Relaxed structures from a DFT study of Si at the coincidence interface of Rh(111) with N-terminated TiN(111)

They can include metastable forms and reference structures, such as a clean host or a free molecule. Learned potentials proposed many of the starting structures, and made any amorphous part.

A periodic cell (N52Rh95SiTi39), relaxed in r2SCAN with the first 42 atoms held:
187
Lattice="10.7495 0 0 -5.3747 9.3093 0 -5.3747 3.1031 21.6533" pbc="T T T"
Ti 5.374 3.112 17.783
Ti -2.484 3.81 17.783
Ti 0.38 4.551 17.793
Ti 3.301 5.223 17.793
Ti -4.519 5.936 17.786
Ti -1.626 6.723 17.834
Ti 1.259 7.416 17.793
Ti -6.606 8.067 17.834
Ti -0.823 9.596 17.786
Ti -8.7 10.267 17.783
Ti -5.842 10.967 17.786
Ti -2.952 11.709 17.834
Ti -3.728 8.833 17.927
N 0.761 2.892 18.72
N 3.7 3.566 18.724
N -1.254 5.034 18.724
N 1.647 5.73 18.673
N -6.202 6.382 18.72
N -0.368 7.916 18.72
N 2.494 8.59 18.724
N -3.282 7.118 18.843
N -5.437 9.304 18.843
N -2.466 10.077 18.843
N -4.146 4.289 18.853
N 0.416 10.743 18.853
N -7.455 11.467 18.853
Rh -2.357 3.338 20.601
Rh 0.396 3.372 20.629
Rh 3.08 3.438 20.626
Rh -5.03 3.458 20.601
Rh -1.055 5.634 20.626
Rh -6.436 5.826 20.629
Rh -3.788 5.757 20.551
Rh -2.447 7.959 20.623
Rh 0.23 7.992 20.629
Rh -7.835 8.117 20.626
Rh -5.126 8.16 20.623
Rh -1.035 10.319 20.551
Rh -9.172 10.393 20.601
Rh -6.362 10.422 20.551
Rh -3.612 10.38 20.623
Rh 1.647 5.73 20.652
Rh 2.967 1.828 1.143
Rh 0.281 1.858 1.137
Rh 1.603 4.164 1.133
Rh -2.405 6.533 1.144
Rh 0.301 6.549 1.132
Rh 3.016 6.483 1.134
Rh 5.67 6.49 1.138
Rh -1.034 8.844 1.137
Rh 4.356 8.832 1.138
Rh 5.677 1.846 1.159
Rh 8.361 1.856 1.159
Rh 4.311 4.142 1.154
Rh -1.069 4.207 1.159
Rh 7.004 4.174 1.163
Rh -3.736 8.835 1.157
Rh 1.679 8.84 1.155
Rh -1.05 1.074 3.338
Rh 1.635 1.079 3.33
Rh 4.312 1.083 3.339
Rh 7.008 1.074 3.348
Rh -2.393 3.408 3.341
Rh 0.293 3.407 3.324
Rh 2.971 3.405 3.344
Rh 5.661 3.408 3.338
Rh -3.735 5.737 3.336
Rh -1.048 5.738 3.337
Rh 1.635 5.731 3.334
Rh 4.32 5.734 3.33
Rh -5.079 8.06 3.329
Rh -2.396 8.062 3.323
Rh 0.289 8.057 3.329
Rh 2.982 8.053 3.343
Rh -1.058 2.624 5.525
Rh 7 2.632 5.537
Rh 0.282 4.947 5.522
Rh -2.403 4.952 5.541
Rh 2.98 4.956 5.523
Rh 5.673 4.955 5.523
Rh -3.738 7.286 5.534
Rh -1.063 7.29 5.524
Rh 1.625 7.288 5.525
Rh 4.328 7.282 5.536
Rh -5.089 9.611 5.535
Rh 0.281 9.624 5.524
Rh 2.973 9.621 5.546
Rh 1.64 2.617 5.551
Rh 4.302 2.624 5.564
Rh -2.406 9.631 5.561
Rh 0.317 1.83 7.724
Rh 8.332 1.812 7.738
Rh 5.59 1.88 7.733
Rh -1.03 4.145 7.708
Rh 1.654 4.156 7.708
Rh 4.325 4.221 7.709
Rh 7.033 4.194 7.731
Rh -2.388 6.504 7.723
Rh 0.283 6.5 7.705
Rh 2.962 6.52 7.709
Rh 5.674 6.54 7.728
Rh -3.743 8.844 7.7
Rh -1.098 8.844 7.711
Rh 1.58 8.84 7.718
Rh 4.3 8.836 7.731
Si 2.965 1.881 7.798
Rh -2.372 3.305 9.884
Rh 0.355 3.349 9.892
Rh 3.038 3.489 9.873
Rh 5.701 3.508 9.889
Rh -1.039 5.637 9.88
Rh 1.63 5.743 9.863
Rh 4.326 5.847 9.895
Rh -2.452 8.006 9.92
Rh 0.191 8.024 9.889
Rh -5.124 8.145 9.92
Rh 2.873 8.108 9.882
Rh -3.692 10.394 9.859
Rh -1.145 10.424 9.858
Rh 1.444 10.397 9.939
Rh -3.69 5.705 9.96
Rh -6.501 10.365 9.973
N -2.484 10.034 11.647
N -2.003 2.152 11.675
N -4.161 4.339 11.682
N -3.302 7.174 11.669
N -5.371 9.296 11.68
N 0.432 10.706 11.727
N 0.811 2.864 11.789
N 3.678 3.531 11.79
N -1.244 5.079 11.797
N 1.654 5.725 11.844
N 4.555 6.423 11.8
N -0.393 7.901 11.798
N 2.544 8.57 11.804
Ti 7.049 2.633 12.611
Ti 4.139 1.855 12.711
Ti -0.835 3.395 12.684
Ti 2.049 4.037 12.721
Ti 4.929 4.731 12.676
Ti -2.925 5.531 12.731
Ti 0.001 6.238 12.724
Ti 2.917 6.907 12.726
Ti -4.964 7.648 12.738
Ti -2.067 8.352 12.729
Ti 0.885 9.063 12.695
Ti -6.977 9.8 12.739
Ti -4.114 10.499 12.724
N 5.384 3.1 14.025
N -2.483 3.817 14.022
N 2.076 10.272 14.036
N 2.477 2.374 14.063
N 0.411 4.535 14.082
N 3.312 5.245 14.082
N -4.541 5.975 14.055
N -1.662 6.696 14.065
N 1.244 7.404 14.087
N -6.602 8.117 14.071
N -3.719 8.834 14.057
N -0.835 9.55 14.054
N -5.78 10.972 14.056
Ti -4.137 4.284 15.232
Ti 0.43 10.748 15.236
Ti -7.451 11.472 15.237
Ti 0.804 2.846 15.26
Ti 3.726 3.552 15.254
Ti -1.268 5.024 15.258
Ti 1.652 5.725 15.259
Ti -6.176 6.432 15.262
Ti -3.303 7.179 15.289
Ti -0.418 7.903 15.261
Ti 2.504 8.609 15.263
Ti -5.361 9.296 15.29
Ti -2.497 10.024 15.285
N 2.063 4.053 16.433
N -0.005 6.212 16.434
N 2.897 6.922 16.434
N -3.724 2.627 16.461
N -0.841 3.34 16.453
N 4.967 4.766 16.452
N -2.902 5.484 16.466
N -4.956 7.643 16.5
N -2.077 8.36 16.497
N 0.827 9.083 16.453
N -7.035 9.796 16.466
N -4.137 10.494 16.498
N -1.233 11.219 16.464

A periodic cell (N52Rh95SiTi39), relaxed in r2SCAN with the first 42 atoms held:
187
Lattice="10.7495 0 0 -5.3747 9.3093 0 -5.3747 3.1031 21.6533" pbc="T T T"
Ti 5.374 3.112 17.783
Ti -2.484 3.81 17.783
Ti 0.38 4.551 17.793
Ti 3.301 5.223 17.793
Ti -4.519 5.936 17.786
Ti -1.626 6.723 17.834
Ti 1.259 7.416 17.793
Ti -6.606 8.067 17.834
Ti -0.823 9.596 17.786
Ti -8.7 10.267 17.783
Ti -5.842 10.967 17.786
Ti -2.952 11.709 17.834
Ti -3.728 8.833 17.927
N 0.761 2.892 18.72
N 3.7 3.566 18.724
N -1.254 5.034 18.724
N 1.647 5.73 18.673
N -6.202 6.382 18.72
N -0.368 7.916 18.72
N 2.494 8.59 18.724
N -3.282 7.118 18.843
N -5.437 9.304 18.843
N -2.466 10.077 18.843
N -4.146 4.289 18.853
N 0.416 10.743 18.853
N -7.455 11.467 18.853
Rh -2.357 3.338 20.601
Rh 0.396 3.372 20.629
Rh 3.08 3.438 20.626
Rh -5.03 3.458 20.601
Rh -1.055 5.634 20.626
Rh -6.436 5.826 20.629
Rh -3.788 5.757 20.551
Rh -2.447 7.959 20.623
Rh 0.23 7.992 20.629
Rh -7.835 8.117 20.626
Rh -5.126 8.16 20.623
Rh -1.035 10.319 20.551
Rh -9.172 10.393 20.601
Rh -6.362 10.422 20.551
Rh -3.612 10.38 20.623
Rh 1.647 5.73 20.652
Rh 2.979 1.826 1.143
Rh 0.29 1.86 1.145
Rh 1.612 4.168 1.14
Rh -2.397 6.533 1.138
Rh 0.307 6.549 1.132
Rh 3.026 6.484 1.131
Rh 5.68 6.489 1.139
Rh -1.025 8.842 1.138
Rh 4.364 8.831 1.137
Rh 5.688 1.847 1.158
Rh 8.368 1.859 1.159
Rh 4.323 4.142 1.156
Rh -1.065 4.212 1.157
Rh 7.016 4.176 1.16
Rh -3.728 8.833 1.16
Rh 1.688 8.84 1.16
Rh -1.035 1.073 3.329
Rh 1.648 1.077 3.33
Rh 4.331 1.08 3.332
Rh -2.377 3.407 3.348
Rh 0.309 3.408 3.329
Rh 2.986 3.405 3.34
Rh 5.676 3.404 3.346
Rh -3.72 5.739 3.337
Rh -1.031 5.742 3.346
Rh 1.649 5.73 3.324
Rh 4.33 5.736 3.329
Rh -5.068 8.061 3.331
Rh -2.377 8.066 3.332
Rh 0.31 8.058 3.334
Rh 2.994 8.055 3.345
Rh 7.025 1.068 3.351
Rh -1.043 2.618 5.527
Rh 1.643 2.628 5.534
Rh 4.339 2.626 5.536
Rh 7.026 2.63 5.536
Rh -2.379 4.955 5.543
Rh 0.306 4.958 5.524
Rh 2.994 4.956 5.521
Rh 5.688 4.954 5.528
Rh -3.719 7.291 5.541
Rh -1.035 7.294 5.535
Rh 1.656 7.305 5.546
Rh 4.348 7.28 5.528
Rh -5.068 9.614 5.534
Rh -2.377 9.618 5.538
Rh 0.325 9.61 5.569
Rh 2.983 9.603 5.565
Rh 0.315 1.829 7.723
Rh 8.344 1.784 7.737
Rh 2.999 1.874 7.727
Rh 5.644 1.888 7.729
Rh -3.683 4.2 7.736
Rh -1.009 4.157 7.712
Rh 1.654 4.192 7.704
Rh 4.352 4.229 7.714
Rh -5.047 6.535 7.73
Rh -2.355 6.508 7.729
Rh 0.33 6.546 7.717
Rh 2.984 6.522 7.703
Rh -3.719 8.838 7.707
Rh -1.039 8.847 7.731
Rh 4.324 8.823 7.721
Si 1.626 8.847 7.757
Rh 2.879 8.102 9.834
Rh 1.541 10.379 9.841
Rh -2.334 3.299 9.895
Rh 0.378 3.345 9.885
Rh 3.07 3.477 9.884
Rh 5.748 3.51 9.904
Rh -1.023 5.637 9.891
Rh 1.648 5.737 9.867
Rh 4.352 5.84 9.891
Rh -2.429 8.005 9.917
Rh 0.191 8.018 9.895
Rh -5.098 8.131 9.917
Rh -3.651 10.38 9.911
Rh -3.665 5.713 9.958
Rh -6.469 10.35 9.956
Rh -1.032 10.463 9.979
N -2.033 2.158 11.677
N -4.18 4.339 11.684
N -3.312 7.171 11.671
N -5.382 9.3 11.665
N -2.504 10.023 11.67
N 0.374 10.692 11.676
N 0.793 2.87 11.791
N 3.656 3.545 11.8
N -1.256 5.078 11.801
N 1.642 5.731 11.847
N 4.541 6.427 11.796
N -0.409 7.897 11.805
N 2.52 8.568 11.777
Ti 7.013 2.63 12.606
Ti 4.108 1.864 12.735
Ti -0.855 3.392 12.684
Ti 2.028 4.044 12.725
Ti 4.912 4.738 12.687
Ti -2.942 5.521 12.733
Ti -0.013 6.239 12.728
Ti 2.905 6.916 12.718
Ti -4.978 7.649 12.734
Ti -2.088 8.348 12.742
Ti 0.86 9.066 12.68
Ti -7.003 9.801 12.718
Ti -4.139 10.502 12.732
N 5.37 3.099 14.021
N -2.499 3.816 14.02
N 2.056 10.273 14.019
N 2.464 2.376 14.067
N 0.398 4.535 14.085
N 3.3 5.25 14.085
N -4.553 5.977 14.055
N -1.672 6.694 14.07
N 1.234 7.406 14.085
N -6.615 8.12 14.062
N -3.733 8.833 14.06
N -0.847 9.551 14.056
N -5.797 10.971 14.051
Ti -4.148 4.281 15.233
Ti 0.419 10.747 15.232
Ti -7.463 11.471 15.23
Ti 0.796 2.847 15.261
Ti 3.717 3.554 15.258
Ti -1.277 5.023 15.257
Ti 1.646 5.73 15.259
Ti -6.186 6.435 15.262
Ti -3.313 7.178 15.29
Ti -0.426 7.907 15.263
Ti 2.493 8.614 15.255
Ti -5.373 9.298 15.287
Ti -2.509 10.023 15.289
N 2.055 4.054 16.434
N -0.012 6.211 16.434
N 2.891 6.925 16.433
N -3.73 2.627 16.459
N -0.849 3.339 16.452
N 4.96 4.766 16.453
N -2.909 5.484 16.466
N -4.963 7.644 16.499
N -2.084 8.36 16.499
N 0.822 9.084 16.452
N -7.042 9.797 16.463
N -4.144 10.495 16.499
N -1.24 11.219 16.465

A slab (N52Rh96SiTi39), relaxed in r2SCAN with the first 42 atoms held:
188
Lattice="10.7495 0 0 -5.3747 9.3093 0 0 0 32.72" pbc="T T F"
Ti 4.55 0.288 12.48
Ti 7.422 0.958 12.477
Ti -0.469 1.658 12.48
Ti 2.421 2.4 12.529
Ti 5.373 3.112 12.477
Ti 8.263 3.81 12.477
Ti 0.378 4.551 12.488
Ti 3.299 5.223 12.488
Ti 6.228 5.936 12.48
Ti -1.627 6.724 12.529
Ti 1.257 7.416 12.488
Ti 4.141 8.067 12.529
Ti -3.73 8.833 12.622
N 0.759 2.892 13.415
N 3.698 3.566 13.418
N -1.256 5.034 13.418
N 1.645 5.73 13.367
N 4.545 6.382 13.415
N -0.37 7.916 13.415
N 2.493 8.59 13.418
N 2.907 0.768 13.537
N 5.789 1.435 13.547
N 8.667 2.158 13.547
N 6.601 4.289 13.547
N -3.284 7.118 13.537
N 5.31 9.304 13.537
Rh 4.339 1.011 15.246
Rh 9.76 1.114 15.246
Rh 6.96 5.757 15.246
Rh 1.761 1.071 15.317
Rh 6.95 1.084 15.296
Rh 8.39 3.339 15.296
Rh 0.394 3.373 15.324
Rh 3.078 3.438 15.32
Rh 5.717 3.459 15.296
Rh -1.057 5.635 15.32
Rh 1.645 5.73 15.347
Rh 4.311 5.826 15.324
Rh -2.448 7.959 15.317
Rh 0.228 7.992 15.324
Rh 2.913 8.118 15.32
Rh 5.621 8.16 15.317
Si -0.415 1.663 5.473
N -0.044 0.148 6.413
N 8.827 2.1 6.402
N 0.705 2.752 6.409
N 5.81 1.439 6.483
N 3.693 3.574 6.484
N 6.618 4.285 6.482
N -1.258 5 6.547
N 1.635 5.695 6.481
N 4.549 6.462 6.483
N -3.339 7.188 6.496
N -0.425 7.88 6.496
N 2.492 8.594 6.547
N 2.872 0.727 6.557
Ti 7.062 2.619 7.225
Ti 2.029 4.021 7.225
Ti 5.762 7.676 7.241
Ti 4.16 1.918 7.283
Ti 4.949 4.771 7.256
Ti -2.936 5.515 7.287
Ti -0.007 6.219 7.282
Ti 2.881 6.885 7.275
Ti -2.067 8.346 7.3
Ti 0.811 9.066 7.284
Ti 9.022 0.409 7.486
Ti 1.328 1.165 7.498
Ti -0.864 3.439 7.475
N 4.547 0.24 8.797
N 7.442 0.968 8.765
N 2.457 2.394 8.78
N 5.363 3.101 8.757
N 8.255 3.806 8.765
N 0.412 4.517 8.77
N 3.3 5.257 8.76
N 6.198 5.972 8.771
N -1.67 6.7 8.798
N 1.222 7.388 8.786
N 4.147 8.117 8.778
N -3.745 8.834 8.794
N -0.419 1.664 8.86
Ti 5.815 1.425 9.923
Ti 3.719 3.54 9.92
Ti 6.61 4.298 9.916
Ti 1.629 5.712 9.903
Ti 4.528 6.437 9.912
Ti -0.414 7.886 9.935
Ti 10.742 0.003 10.017
Ti 2.897 0.714 9.997
Ti 8.673 2.155 9.982
Ti 0.798 2.859 9.986
Ti -1.283 5.038 9.962
Ti -3.324 7.193 9.961
Ti 2.482 8.591 9.969
N 2.063 4.058 11.122
N 4.96 4.771 11.13
N -0.01 6.214 11.126
N 2.891 6.913 11.121
N 0.813 9.078 11.149
N 9.075 0.475 11.176
N 1.241 1.184 11.199
N 4.137 1.919 11.159
N 7.011 2.631 11.16
N -0.844 3.348 11.159
N -2.913 5.487 11.16
N 5.785 7.637 11.185
N -2.081 8.356 11.189
Rh 0.303 0.334 17.486
Rh 3.017 0.278 17.485
Rh 5.673 0.286 17.486
Rh 8.347 0.322 17.488
Rh -1.031 2.631 17.488
Rh 1.68 2.631 17.503
Rh 4.359 2.628 17.487
Rh 7.019 2.625 17.511
Rh -2.399 4.928 17.487
Rh 0.306 4.946 17.508
Rh 2.99 4.962 17.508
Rh 5.664 4.962 17.487
Rh -1.057 7.246 17.503
Rh -3.763 7.264 17.484
Rh 1.635 7.279 17.508
Rh 4.309 7.311 17.504
Rh 0.3 1.844 19.678
Rh 2.988 1.844 19.687
Rh 5.673 1.848 19.679
Rh 8.362 1.849 19.679
Rh -1.047 4.175 19.683
Rh 1.643 4.172 19.694
Rh 4.332 4.175 19.683
Rh 7.017 4.176 19.679
Rh -2.393 6.504 19.687
Rh 0.295 6.505 19.694
Rh 2.989 6.506 19.694
Rh 5.677 6.507 19.678
Rh -3.732 8.83 19.68
Rh -1.05 8.832 19.678
Rh 1.643 8.834 19.684
Rh 4.333 8.834 19.689
Rh 1.643 1.073 21.891
Rh 4.333 1.07 21.888
Rh 7.019 1.074 21.891
Rh 9.705 1.076 21.888
Rh 0.298 3.403 21.887
Rh 2.988 3.398 21.89
Rh 5.674 3.397 21.891
Rh 8.359 3.4 21.892
Rh -1.046 5.727 21.89
Rh 1.643 5.727 21.891
Rh 4.328 5.723 21.887
Rh 7.014 5.726 21.888
Rh -2.388 8.054 21.891
Rh 0.303 8.054 21.887
Rh 2.987 8.056 21.891
Rh 5.673 8.054 21.891
Rh 0.298 0.297 24.069
Rh 2.985 0.294 24.069
Rh 5.673 0.294 24.068
Rh 8.362 0.297 24.069
Rh -1.047 2.625 24.068
Rh 1.639 2.623 24.067
Rh 4.327 2.62 24.069
Rh 7.015 2.623 24.07
Rh 2.984 4.949 24.072
Rh -2.393 4.953 24.069
Rh 0.295 4.952 24.072
Rh 5.67 4.95 24.068
Rh -3.736 7.278 24.069
Rh -1.047 7.279 24.068
Rh 1.642 7.279 24.073
Rh 4.329 7.277 24.068
Rh 0.299 1.847 26.221
Rh 2.989 1.846 26.222
Rh 5.675 1.848 26.223
Rh 8.361 1.848 26.223
Rh -1.045 4.174 26.223
Rh 1.644 4.173 26.222
Rh 4.332 4.174 26.223
Rh 7.018 4.173 26.223
Rh -2.389 6.501 26.222
Rh 0.299 6.502 26.222
Rh 2.988 6.502 26.222
Rh 5.675 6.501 26.221
Rh -3.731 8.829 26.221
Rh -1.043 8.83 26.221
Rh 1.644 8.83 26.223
Rh 4.331 8.831 26.222

A slab (N52Rh95SiTi39), relaxed in r2SCAN with the first 42 atoms held:
187
Lattice="10.7495 0 0 -5.3747 9.3093 0 0 0 32.72" pbc="T T F"
Ti 4.55 0.288 12.48
Ti 7.422 0.958 12.477
Ti -0.469 1.658 12.48
Ti 2.421 2.4 12.529
Ti 5.373 3.112 12.477
Ti 8.263 3.81 12.477
Ti 0.378 4.551 12.488
Ti 3.299 5.223 12.488
Ti 6.228 5.936 12.48
Ti -1.627 6.724 12.529
Ti 1.257 7.416 12.488
Ti 4.141 8.067 12.529
Ti -3.73 8.833 12.622
N 0.759 2.892 13.415
N 3.698 3.566 13.418
N -1.256 5.034 13.418
N 1.645 5.73 13.367
N 4.545 6.382 13.415
N -0.37 7.916 13.415
N 2.493 8.59 13.418
N 2.907 0.768 13.537
N 5.789 1.435 13.547
N 8.667 2.158 13.547
N 6.601 4.289 13.547
N -3.284 7.118 13.537
N 5.31 9.304 13.537
Rh 4.339 1.011 15.246
Rh 9.76 1.114 15.246
Rh 6.96 5.757 15.246
Rh 1.761 1.071 15.317
Rh 6.95 1.084 15.296
Rh 8.39 3.339 15.296
Rh 0.394 3.373 15.324
Rh 3.078 3.438 15.32
Rh 5.717 3.459 15.296
Rh -1.057 5.635 15.32
Rh 1.645 5.73 15.347
Rh 4.311 5.826 15.324
Rh -2.448 7.959 15.317
Rh 0.228 7.992 15.324
Rh 2.913 8.118 15.32
Rh 5.621 8.16 15.317
N 10.744 -0.001 6.518
N 2.882 0.715 6.518
N 5.776 1.432 6.506
N 8.675 2.148 6.506
N 0.817 2.861 6.508
N 3.711 3.579 6.507
N 6.607 4.301 6.506
N -1.251 5.017 6.507
N 1.645 5.73 6.501
N 4.543 6.447 6.508
N -3.317 7.166 6.518
N -0.426 7.881 6.508
N 2.475 8.595 6.507
Ti 9.091 0.479 7.276
Ti 1.231 1.195 7.286
Ti 4.124 1.907 7.276
Ti 7.019 2.627 7.264
Ti -0.836 3.346 7.268
Ti 2.056 4.058 7.265
Ti 4.949 4.774 7.268
Ti -2.906 5.494 7.276
Ti -0.009 6.209 7.265
Ti 2.886 6.923 7.265
Ti 5.779 7.639 7.285
Ti -2.076 8.356 7.285
Ti 0.82 9.07 7.268
N 4.533 0.24 8.817
N 7.434 0.955 8.805
N -0.42 1.667 8.817
N 2.467 2.384 8.817
N 5.364 3.104 8.805
N 8.26 3.822 8.805
N 0.405 4.534 8.805
N 3.3 5.255 8.805
N 6.195 5.974 8.817
N -1.664 6.691 8.817
N 1.229 7.401 8.805
N 4.132 8.115 8.816
N -3.73 8.833 8.833
Ti 5.792 1.431 9.93
Ti 8.669 2.161 9.93
Ti 0.806 2.869 9.93
Ti 3.71 3.557 9.934
Ti 6.597 4.288 9.93
Ti -1.271 5.028 9.934
Ti 1.644 5.73 9.909
Ti 4.541 6.435 9.93
Ti -0.414 7.887 9.93
Ti 2.494 8.605 9.934
Ti 10.748 0 9.969
Ti 2.88 0.711 9.969
Ti -3.319 7.17 9.968
N -0.843 3.338 11.146
N 2.057 4.056 11.125
N 4.96 4.772 11.145
N -0.011 6.211 11.125
N 2.889 6.924 11.125
N 0.817 9.08 11.146
N 9.083 0.484 11.16
N 1.233 1.186 11.185
N 4.132 1.912 11.16
N 7.019 2.627 11.159
N -2.906 5.485 11.16
N 5.786 7.645 11.185
N -2.084 8.358 11.185
Rh 0.308 0.337 17.486
Rh 3.021 0.28 17.486
Rh 5.678 0.29 17.487
Rh 8.351 0.326 17.487
Rh -1.029 2.634 17.488
Rh 1.684 2.634 17.503
Rh 4.363 2.63 17.487
Rh 7.022 2.628 17.524
Rh -2.397 4.93 17.487
Rh 0.309 4.949 17.508
Rh 2.994 4.964 17.508
Rh 5.669 4.964 17.487
Rh -1.054 7.249 17.503
Rh -3.759 7.268 17.486
Rh 1.639 7.282 17.507
Rh 4.313 7.314 17.503
Rh 0.309 1.849 19.676
Rh 2.991 1.85 19.687
Rh 5.678 1.853 19.684
Rh 8.368 1.853 19.684
Rh -1.039 4.182 19.682
Rh 1.649 4.178 19.694
Rh 4.335 4.182 19.682
Rh 7.022 4.183 19.684
Rh -2.385 6.512 19.686
Rh 0.301 6.51 19.693
Rh 2.995 6.511 19.693
Rh 5.682 6.514 19.677
Rh -3.726 8.835 19.687
Rh -1.045 8.835 19.677
Rh 1.649 8.835 19.682
Rh 4.34 8.836 19.687
Rh 1.649 1.079 21.893
Rh 4.354 1.084 21.865
Rh 7.027 1.08 21.899
Rh 9.698 1.091 21.866
Rh 0.303 3.407 21.888
Rh 2.996 3.402 21.891
Rh 5.68 3.403 21.898
Rh 8.366 3.407 21.898
Rh -1.042 5.733 21.891
Rh 1.65 5.733 21.892
Rh 4.339 5.73 21.888
Rh 7.022 5.715 21.865
Rh -2.381 8.06 21.893
Rh 0.309 8.063 21.888
Rh 2.996 8.065 21.892
Rh 5.68 8.06 21.894
Rh 0.316 0.298 24.077
Rh 2.984 0.296 24.076
Rh 5.674 0.304 24.068
Rh 8.379 0.306 24.07
Rh -1.037 2.624 24.069
Rh 1.647 2.634 24.066
Rh 4.334 2.618 24.069
Rh 7.024 2.63 24.091
Rh -2.39 4.966 24.07
Rh 0.299 4.957 24.075
Rh 2.997 4.952 24.074
Rh 5.685 4.962 24.067
Rh -3.726 7.296 24.077
Rh -1.035 7.285 24.067
Rh 1.651 7.29 24.075
Rh 4.334 7.281 24.067
Si -3.725 8.836 26.07
Rh 0.324 1.842 26.233
Rh 2.98 1.841 26.234
Rh 5.67 1.847 26.226
Rh 8.382 1.848 26.227
Rh -1.036 4.181 26.228
Rh 1.65 4.174 26.223
Rh 4.338 4.182 26.227
Rh 7.027 4.196 26.227
Rh -2.385 6.531 26.234
Rh 0.302 6.511 26.223
Rh 3.002 6.513 26.223
Rh 5.685 6.528 26.233
Rh -1.054 8.831 26.233
Rh 1.651 8.836 26.228
Rh 4.361 8.828 26.234
